Relaxed crystal structures

Sc2SbO2 (I4/mmm), relaxed in r2SCAN:
{"group": "I4/mmm", "cell": {"a": 3.624, "c": 12.591}, "sites": [["Sc", "4e", 0, 0, 0.3294], ["O", "4d", 0, 0.5, 0.25], ["Sb", "2a", 0, 0, 0]]}

BiSc4O5 (I-4m2), relaxed in r2SCAN:
{"group": "I-4m2", "cell": {"a": 3.603, "c": 22.832}, "sites": [["Bi", "2a", 0, 0, 0], ["Sc", "4e", 0, 0, 0.4023], ["Sc", "4e", 0, 0, 0.1882], ["O", "2c", 0, 0.5, 0.25], ["O", "4f", 0, 0.5, 0.1355], ["O", "4f", 0, 0.5, 0.8503]]}

PbSc2O2 (I4/mmm), relaxed in r2SCAN:
{"group": "I4/mmm", "cell": {"a": 3.606, "c": 13.429}, "sites": [["Sc", "4e", 0, 0, 0.3243], ["O", "4d", 0, 0.5, 0.25], ["Pb", "2a", 0, 0, 0]]}

ScGeO (P4/nmm), relaxed in PBEsol:
{"group": "P4/nmm", "origin": 1, "cell": {"a": 3.695, "c": 6.746}, "sites": [["Ge", "2a", 0, 0, 0], ["O", "2b", 0, 0, 0.5], ["Sc", "2c", 0, 0.5, 0.3596]]}

Sc4Ge2O4Te (I4/mmm), relaxed in r2SCAN:
{"group": "I4/mmm", "cell": {"a": 3.709, "c": 25.431}, "sites": [["Te", "2a", 0, 0, 0], ["Sc", "4e", 0, 0, 0.4225], ["Sc", "4e", 0, 0, 0.1534], ["O", "8g", 0, 0.5, 0.116], ["Ge", "4d", 0, 0.5, 0.25]]}

Sc4Ge2O4Te (C2/c), no spin, relaxed in r2SCAN:
{"group": "C2/c", "cell": {"a": 25.916, "b": 3.768, "c": 7.345, "beta": 98.15}, "sites": [["Te", "4e", 0, 0.1422, 0.25], ["Sc", "8f", 0.0797, 0.5, 0.5398], ["Sc", "8f", 0.1543, 0.0026, 0.3271], ["O", "8f", 0.1187, 0.5054, 0.3094], ["O", "8f", 0.1159, 0, 0.558], ["Ge", "8f", 0.25, 0.5003, 0.375]]}

Sc4Ge2O4Te (C2/c), relaxed in r2SCAN:
{"group": "C2/c", "cell": {"a": 25.916, "b": 3.768, "c": 7.346, "beta": 98.15}, "sites": [["Te", "4e", 0, 0.1422, 0.25], ["Sc", "8f", 0.0797, 0.5, 0.5399], ["Sc", "8f", 0.1543, 0.0026, 0.3272], ["O", "8f", 0.1187, 0.5054, 0.3094], ["O", "8f", 0.1159, 0, 0.558], ["Ge", "8f", 0.25, 0.5003, 0.375]]}

BiSc4Si2O4 (I4/mmm), relaxed in r2SCAN:
{"group": "I4/mmm", "cell": {"a": 3.64, "c": 26.557}, "sites": [["Bi", "2a", 0, 0, 0], ["Sc", "4e", 0, 0, 0.4143], ["Sc", "4e", 0, 0, 0.1601], ["O", "8g", 0, 0.5, 0.1222], ["Si", "4d", 0, 0.5, 0.25]]}

Sc2GaGeO2 (P4/mmm), relaxed in PBEsol:
{"group": "P4/mmm", "cell": {"a": 3.695, "c": 13.656}, "sites": [["Ge", "2f", 0, 0.5, 0], ["Sc", "2g", 0, 0, 0.1777], ["O", "4i", 0, 0.5, 0.2476], ["Sc", "2h", 0.5, 0.5, 0.3154], ["Ga", "2e", 0, 0.5, 0.5]]}

Sc2GeAsO2 (P21/m), relaxed in r2SCAN:
{"group": "P2_1/m", "cell": {"a": 3.731, "b": 3.756, "c": 13.405, "beta": 88.32}, "sites": [["Ge", "2e", 0.7499, 0.25, 0.0016], ["As", "2e", 0.7729, 0.25, 0.5001], ["O", "2e", 0.7234, 0.25, 0.2538], ["O", "2e", 0.7747, 0.25, 0.7479], ["Sc", "2e", 0.2318, 0.25, 0.1809], ["Sc", "2e", 0.2829, 0.25, 0.6773]]}

ScAs (Fm-3m), no spin, relaxed in r2SCAN:
{"group": "Fm-3m", "cell": {"a": 5.475}, "sites": [["Sc", "4a", 0, 0, 0], ["As", "4b", 0.5, 0.5, 0.5]]}

BiSc2GeO2 (P4/nmm), relaxed in PBEsol:
{"group": "P4/nmm", "origin": 1, "cell": {"a": 3.653, "c": 15.823}, "sites": [["Ge", "2a", 0, 0, 0], ["O", "4f", 0, 0, 0.2137], ["Sc", "2c", 0, 0.5, 0.1524], ["Sc", "2c", 0, 0.5, 0.7259], ["Bi", "2c", 0, 0.5, 0.4227]]}

Sc4GaGe3O4 (P-4m2), relaxed in r2SCAN:
{"group": "P-4m2", "cell": {"a": 3.709, "c": 13.682}, "sites": [["Ge", "1a", 0, 0, 0], ["Ge", "1b", 0.5, 0.5, 0], ["Ge", "1c", 0.5, 0.5, 0.5], ["Ga", "1d", 0, 0, 0.5], ["O", "2e", 0, 0, 0.2495], ["O", "2f", 0.5, 0.5, 0.2485], ["Sc", "2g", 0, 0.5, 0.1788], ["Sc", "2g", 0, 0.5, 0.6818]]}

ZnSc4Ge3O4 (P-4m2), relaxed in PBEsol:
{"group": "P-4m2", "cell": {"a": 3.692, "c": 13.496}, "sites": [["Ge", "1a", 0, 0, 0], ["Ge", "1b", 0.5, 0.5, 0], ["Ge", "1c", 0.5, 0.5, 0.5], ["Zn", "1d", 0, 0, 0.5], ["O", "2e", 0, 0, 0.2519], ["O", "2f", 0.5, 0.5, 0.2478], ["Sc", "2g", 0, 0.5, 0.1784], ["Sc", "2g", 0, 0.5, 0.6817]]}

Sc4InGe3O4 (P-4m2), relaxed in r2SCAN:
{"group": "P-4m2", "cell": {"a": 3.771, "c": 13.734}, "sites": [["Ge", "1a", 0, 0, 0], ["Ge", "1b", 0.5, 0.5, 0], ["Ge", "1c", 0.5, 0.5, 0.5], ["In", "1d", 0, 0, 0.5], ["O", "2e", 0, 0, 0.2456], ["O", "2f", 0.5, 0.5, 0.2452], ["Sc", "2g", 0, 0.5, 0.1759], ["Sc", "2g", 0, 0.5, 0.6891]]}

Sc2GaGeO2 (P-4m2), relaxed in PBEsol:
{"group": "P-4m2", "cell": {"a": 3.693, "c": 6.802}, "sites": [["Ga", "1a", 0, 0, 0], ["Ge", "1b", 0.5, 0.5, 0], ["O", "1c", 0.5, 0.5, 0.5], ["O", "1d", 0, 0, 0.5], ["Sc", "2g", 0, 0.5, 0.3617]]}

Sc4GaGe3O4 (P3m1), relaxed in r2SCAN:
{"group": "P3m1", "cell": {"a": 3.617, "c": 16.154}, "sites": [["Ge", "1a", 0, 0, 0.0446], ["Sc", "1b", "1/3", "2/3", 0.1688], ["O", "1c", "2/3", "1/3", 0.2008], ["O", "1b", "1/3", "2/3", 0.304], ["Sc", "1c", "2/3", "1/3", 0.329], ["Ge", "1a", 0, 0, 0.4685], ["Ge", "1b", "1/3", "2/3", 0.5464], ["Sc", "1c", "2/3", "1/3", 0.6851], ["O", "1a", 0, 0, 0.7106], ["O", "1c", "2/3", "1/3", 0.8136], ["Sc", "1a", 0, 0, 0.8447], ["Ga", "1b", "1/3", "2/3", 0.972]]}

Sc4GaGe3O4 (P-42m), relaxed in r2SCAN:
{"group": "P-42m", "cell": {"a": 5.248, "c": 6.831}, "sites": [["Ga", "1a", 0, 0, 0], ["Ge", "1d", 0.5, 0.5, 0], ["Ge", "2e", 0.5, 0, 0], ["O", "1c", 0, 0, 0.5], ["O", "1b", 0.5, 0.5, 0.5], ["O", "2f", 0.5, 0, 0.5], ["Sc", "4n", 0.2512, 0.2512, 0.3605]]}
